Relaxed surfaces of NiNb2O6 (Pbcn)

Miller indices refer to the conventional cell with roughly a = 14.0 Å, b = 5.7 Å, c = 5.0 Å. A slab's termination, or an adsorbate's site, needn't be the most stable one. Unless it was free, the lattice is the bulk crystal's, which may come from another functional.

A (211) slab (48 Nb, 24 Ni and 144 O atoms, net moment 48 μB), relaxed in r2SCAN+rVV10+U with the first 70 atoms held:
216
Lattice="7.571 0 0 -0.947 15.9232 0 0 0 35.7186" pbc="T T F"
O 1.945 11.927 14.749
Nb 3.285 5.24 14.912
Ni 5.609 7.793 14.862
O 1.468 6.245 14.962
O 2.591 9.17 15.082
O 0.78 0.929 15.155
O 1.935 3.707 15.233
Nb 5.414 2.093 15.358
Nb 0.068 5.004 15.353
O 0.462 13.922 15.495
O 6.819 11.474 15.596
O -0.28 8.577 15.741
Nb 2.197 1.857 15.799
O 6.221 6.055 15.767
Ni 6.456 15.206 15.889
O 5.721 0.449 16.054
O 6.809 3.254 16.079
O 4.074 10.897 16.328
O 5.162 13.703 16.353
Ni 3.48 14.869 16.518
O 4.662 8.097 16.64
Nb 1.115 12.295 16.608
O 3.592 5.574 16.666
O 4.064 2.677 16.811
O 2.85 0.23 16.913
Nb 5.469 12.058 17.049
Nb 3.245 9.147 17.054
O 1.377 10.445 17.174
O 0.721 4.981 17.325
O 2.532 13.222 17.252
O 1.844 7.906 17.445
Ni 5.274 6.358 17.545
Nb 0.027 8.911 17.495
O 1.367 2.224 17.658
O -0.285 12.658 17.857
O -0.662 15.645 17.861
O 6.204 10.155 18.061
Nb -0.027 3.469 18.223
Ni 2.297 6.022 18.174
O 5.727 4.473 18.274
O 6.85 7.399 18.394
O 6.194 1.935 18.544
O 4.092 15.081 18.467
Nb 2.102 0.322 18.669
Nb 4.326 3.232 18.665
O 4.721 12.15 18.806
O 3.507 9.703 18.907
Nb 6.456 0.085 19.111
O 2.909 4.283 19.079
O 3.979 6.806 19.053
Ni 3.144 13.434 19.201
O 3.497 1.482 19.391
O 1.462 14.6 19.365
O 0.762 9.126 19.639
O 1.85 11.931 19.665
Ni 0.168 13.097 19.83
Nb 5.374 10.523 19.919
O 0.28 3.802 19.978
O 1.35 6.325 19.951
O 0.752 0.905 20.123
O 6.162 14.381 20.224
Nb -0.068 7.376 20.365
Nb 2.157 10.286 20.361
O 5.636 8.673 20.486
O 4.98 3.209 20.636
O 6.791 11.45 20.564
O 6.103 6.135 20.757
Nb 4.286 7.139 20.807
Ni 1.962 4.586 20.856
O 5.626 0.453 20.97
O 3.204 10.151 7.413
O 3.628 7.326 7.783
O 2.636 4.927 7.942
O 0.497 9.348 7.876
Nb 2.414 8.732 8.212
O -0.201 4.268 8.335
Ni 4.557 11.135 8.347
O 0.907 7.037 8.572
Nb 4.199 5.703 8.834
O 0.41 1.497 8.892
Nb 6.851 8.421 8.944
Nb 1.126 5.194 9.042
O 6.044 12.151 9.01
O 5.38 9.519 9.085
Ni 6.449 2.749 9.214
O 4.768 3.957 9.198
O 5.872 6.717 9.225
O 5.874 14.998 9.176
O 5.111 1.284 9.565
O 3.066 14.339 9.644
Ni 3.524 2.453 9.932
O 3.525 11.621 9.933
Nb 0.859 0.135 9.968
O 2.633 9.048 10.004
Nb 4.46 15.494 10.246
O 1.904 3.706 10.298
O 3.115 6.126 10.282
O 0.491 13.913 10.292
O 2.535 0.821 10.535
Nb 2.24 12.812 10.532
O 0.838 11.446 10.646
Nb 6.622 12.509 10.647
O -0.186 8.501 10.739
Ni 4.314 9.92 10.88
O 0.366 5.717 10.986
O 6.901 3.267 11.212
O 7.222 0.392 11.341
O 5.232 13.677 11.438
Ni 1.369 9.638 11.526
O 4.814 7.973 11.584
Nb 6.578 6.875 11.663
O 5.907 10.988 11.69
O 4.118 2.672 11.821
O 5.249 5.453 11.915
Nb 1.176 3.854 12.041
Nb 3.378 6.822 12.128
O 3.762 15.64 12.158
O 2.56 13.167 12.325
O 3.043 10.347 12.412
Ni 3.148 0.98 12.487
Nb 5.541 3.557 12.493
O 1.951 7.862 12.458
O 1.489 2.224 12.739
O 2.549 5.052 12.773
O -0.16 12.694 12.995
O 0.904 15.455 13.004
Ni 0.19 0.71 13.227
Nb 4.452 14.137 13.25
O 0.381 9.889 13.296
O 6.929 7.307 13.366
O -0.192 4.45 13.491
O 6.179 2.005 13.601
Nb 6.538 10.981 13.666
O 4.684 12.22 13.847
Nb 1.201 13.832 13.765
O 4.042 6.783 14.011
O 5.875 15 13.966
O 5.166 9.685 14.105
Ni 1.013 8.18 14.243
Nb 3.362 10.708 14.172
O 4.674 4.014 14.338
O 3.602 1.509 14.544
O 3.033 14.425 14.531
O 3.969 10.871 21.174
O 3.591 13.878 21.188
O 2.897 8.366 21.381
Nb 4.209 1.671 21.547
Ni 6.558 4.2 21.475
O 2.405 2.695 21.614
O 3.529 5.596 21.708
O 0.749 13.303 21.752
O 2.887 0.16 21.872
Nb 5.423 14.471 21.954
Nb 1.033 1.399 22.052
O 1.392 10.375 22.117
O 0.192 7.93 22.228
O 7.19 2.49 22.422
O 0.642 5.073 22.352
Ni -0.19 11.67 22.491
Nb 2.172 14.166 22.469
O 5.72 12.848 22.715
O -0.787 15.609 22.724
O 5.022 7.328 22.946
O 6.082 10.155 22.98
Nb 2.03 8.823 23.226
Ni 4.423 11.399 23.232
O 4.528 2.033 23.307
O 5.62 4.517 23.261
O 4.064 15.135 23.394
Nb 4.193 5.558 23.59
O 2.862 12.663 23.56
Nb 6.395 8.525 23.678
O 2.322 6.927 23.804
O 3.453 9.708 23.898
O 1.664 1.392 24.028
O 2.757 4.407 24.135
Nb 0.993 5.505 24.056
Ni 6.202 2.742 24.192
O 1.392 14.626 24.281
O 0.349 11.988 24.377
O 0.67 9.113 24.507
O -0.366 6.663 24.733
Ni 3.257 2.46 24.839
O 0.186 3.879 24.98
O 6.733 0.934 25.072
Nb 0.002 15.794 25.071
O 5.036 11.558 25.183
Nb 4.384 15.491 25.187
O 4.456 6.254 25.437
O 5.667 8.674 25.421
O 6.133 14.389 25.426
Nb 2.164 12.809 25.473
O 4.938 3.332 25.715
O 4.046 0.759 25.786
Ni 4.047 9.926 25.787
Nb 6.712 12.245 25.75
O 3.558 13.964 26.075
O 2.46 11.095 26.153
O 1.699 5.663 26.493
O 2.803 8.423 26.521
Ni 1.122 9.631 26.504
O 0.75 13.305 26.543
O 2.191 2.86 26.634
O 1.527 0.229 26.708
Nb 6.445 7.186 26.677
Nb 0.72 3.959 26.774
O -0.41 10.882 26.827
Nb 3.372 6.677 26.885
O 6.664 5.343 27.147
Ni 3.014 1.244 27.372
O 0.201 8.111 27.383
Nb 5.157 3.648 27.506
O 7.074 3.031 27.843
O 4.935 7.453 27.777
O 3.943 5.053 27.935
O 4.367 2.229 28.306

A (310) slab (40 Nb, 20 Ni and 120 O atoms, net moment 40 μB), relaxed in r2SCAN+rVV10+U with the first 72 atoms held:
180
Lattice="5.0075 0 0 0 22.0755 0 0 0 33.9165" pbc="T T F"
O 0.403 2.561 13.75
O 2.138 6.131 13.745
O 2.101 13.599 13.75
O 0.366 17.169 13.745
O 0.443 9.833 13.787
O 2.061 20.871 13.787
Ni 1.252 0.679 13.907
Nb 1.282 8.233 13.922
Ni 1.252 11.717 13.907
Nb 1.221 19.271 13.922
Nb 1.282 4.411 14.095
Nb 1.221 15.449 14.095
O 2.906 3.497 14.521
O 4.605 14.535 14.521
O 4.642 7.202 14.628
O 2.947 10.835 14.613
O 2.869 18.239 14.628
O 4.565 21.873 14.613
O 0.443 4.584 15.692
O 2.138 8.218 15.677
O 2.061 15.622 15.692
O 0.366 19.256 15.677
O 2.101 0.885 15.784
O 0.403 11.923 15.784
Nb 3.786 11.009 16.21
Nb 3.725 22.046 16.21
Ni 3.756 3.703 16.398
Nb 3.786 7.187 16.383
Ni 3.756 14.74 16.398
Nb 3.725 18.224 16.383
O 2.947 5.586 16.518
O 4.565 16.624 16.518
O 4.605 1.821 16.555
O 4.642 9.289 16.56
O 2.906 12.858 16.555
O 2.869 20.327 16.56
O 2.061 3.178 17.399
O 0.403 6.943 17.361
O 2.138 10.513 17.357
O 0.443 14.215 17.399
O 2.101 17.981 17.361
O 0.366 21.551 17.357
Nb 1.221 1.577 17.534
Ni 1.252 5.061 17.518
Nb 1.282 12.615 17.534
Ni 1.252 16.099 17.518
Nb 1.282 8.793 17.707
Nb 1.221 19.831 17.707
O 2.906 7.879 18.132
O 4.605 18.917 18.132
O 2.869 0.546 18.239
O 4.565 4.18 18.225
O 4.642 11.584 18.239
O 2.947 15.217 18.225
O 0.366 1.562 19.289
O 0.443 8.966 19.303
O 2.138 12.6 19.289
O 2.061 20.004 19.303
O 2.101 5.267 19.396
O 0.403 16.305 19.396
Nb 3.725 4.353 19.821
Nb 3.786 15.391 19.821
Nb 3.725 0.531 19.994
Ni 3.756 8.085 20.01
Nb 3.786 11.569 19.994
Ni 3.756 19.122 20.01
O 2.947 9.968 20.129
O 4.565 21.006 20.129
O 2.869 2.633 20.171
O 4.605 6.203 20.167
O 4.642 13.671 20.171
O 2.906 17.24 20.167
O 3.213 2.067 7.202
O 4.299 13.105 7.202
O 0.423 3.171 8.626
O 0.135 10.516 8.578
O 2.081 14.209 8.626
O 2.369 21.554 8.578
Nb 3.774 2.232 8.789
Nb 3.738 13.27 8.789
O 4.495 7.721 9.129
O 3.017 18.759 9.129
O 4.684 0.445 9.259
O 2.952 4.133 9.28
O 2.828 11.483 9.259
O 4.559 15.171 9.28
Ni 3.834 5.868 9.395
Nb 3.901 9.482 9.422
Ni 3.678 16.906 9.395
Nb 3.611 20.519 9.422
O 2.025 9.166 9.951
O 0.479 20.204 9.951
O 2.169 1.749 10.085
O 0.581 5.52 10.129
O 0.335 12.787 10.085
O 1.923 16.558 10.129
Nb 1.285 3.801 10.237
Nb 1.219 14.838 10.237
Nb 1.243 0.072 10.323
Nb 1.261 11.11 10.323
Ni 1.196 7.404 10.355
Ni 1.308 18.442 10.355
O 2.934 6.536 10.992
O 4.578 17.574 10.992
O 4.704 2.849 11.078
O 4.632 10.002 11.053
O 2.807 13.887 11.078
O 2.88 21.04 11.053
O 0.484 0.158 11.995
O 2.161 3.838 12.048
O 2.02 11.195 11.995
O 0.343 14.875 12.048
O 0.392 7.532 12.185
O 2.112 18.57 12.185
Nb 3.77 6.618 12.633
Nb 3.741 17.656 12.633
Nb 3.774 2.797 12.742
Nb 3.737 13.835 12.742
Ni 3.725 10.365 12.818
Ni 3.787 21.403 12.818
O 2.96 1.182 12.896
O 4.643 4.936 12.942
O 2.901 8.477 12.949
O 4.552 12.22 12.896
O 2.868 15.973 12.942
O 4.61 19.514 12.949
O 2.107 0.287 20.967
O 0.364 3.828 20.974
O 2.048 7.582 21.02
O 0.397 11.325 20.967
O 2.14 14.866 20.974
O 0.456 18.619 21.02
Ni 1.221 9.436 21.098
Ni 1.283 20.474 21.098
Nb 1.234 5.967 21.174
Nb 1.27 17.005 21.174
Nb 1.237 2.146 21.283
Nb 1.267 13.184 21.283
O 4.615 1.232 21.731
O 2.896 12.27 21.731
O 2.846 4.926 21.868
O 4.524 8.606 21.922
O 4.665 15.964 21.868
O 2.988 19.644 21.922
O 0.303 5.915 22.839
O 2.201 16.953 22.839
O 2.074 2.228 22.924
O 2.128 9.799 22.863
O 0.43 13.265 22.924
O 0.376 20.837 22.863
Ni 3.812 1.36 23.562
Nb 3.765 8.692 23.593
Ni 3.7 12.398 23.562
Nb 3.747 19.729 23.593
Nb 3.723 4.963 23.68
Nb 3.788 16.001 23.68
O 4.427 3.244 23.788
O 2.839 7.015 23.831
O 3.084 14.282 23.788
O 4.672 18.053 23.831
O 4.528 10.636 23.966
O 2.983 21.674 23.966
Ni 1.174 2.896 24.522
Nb 1.397 10.32 24.495
Ni 1.33 13.934 24.522
Nb 1.107 21.358 24.495
O 2.055 4.631 24.637
O 0.449 15.668 24.637
O 0.324 8.319 24.658
O 2.18 19.357 24.658
O 0.513 1.042 24.787
O 1.991 12.08 24.787
Nb 1.234 6.532 25.128
Nb 1.27 17.569 25.128
O 4.584 5.593 25.29
O 2.639 9.285 25.339
O 2.927 16.631 25.29
O 4.873 20.323 25.339
O 1.795 6.697 26.715
O 0.709 17.735 26.715
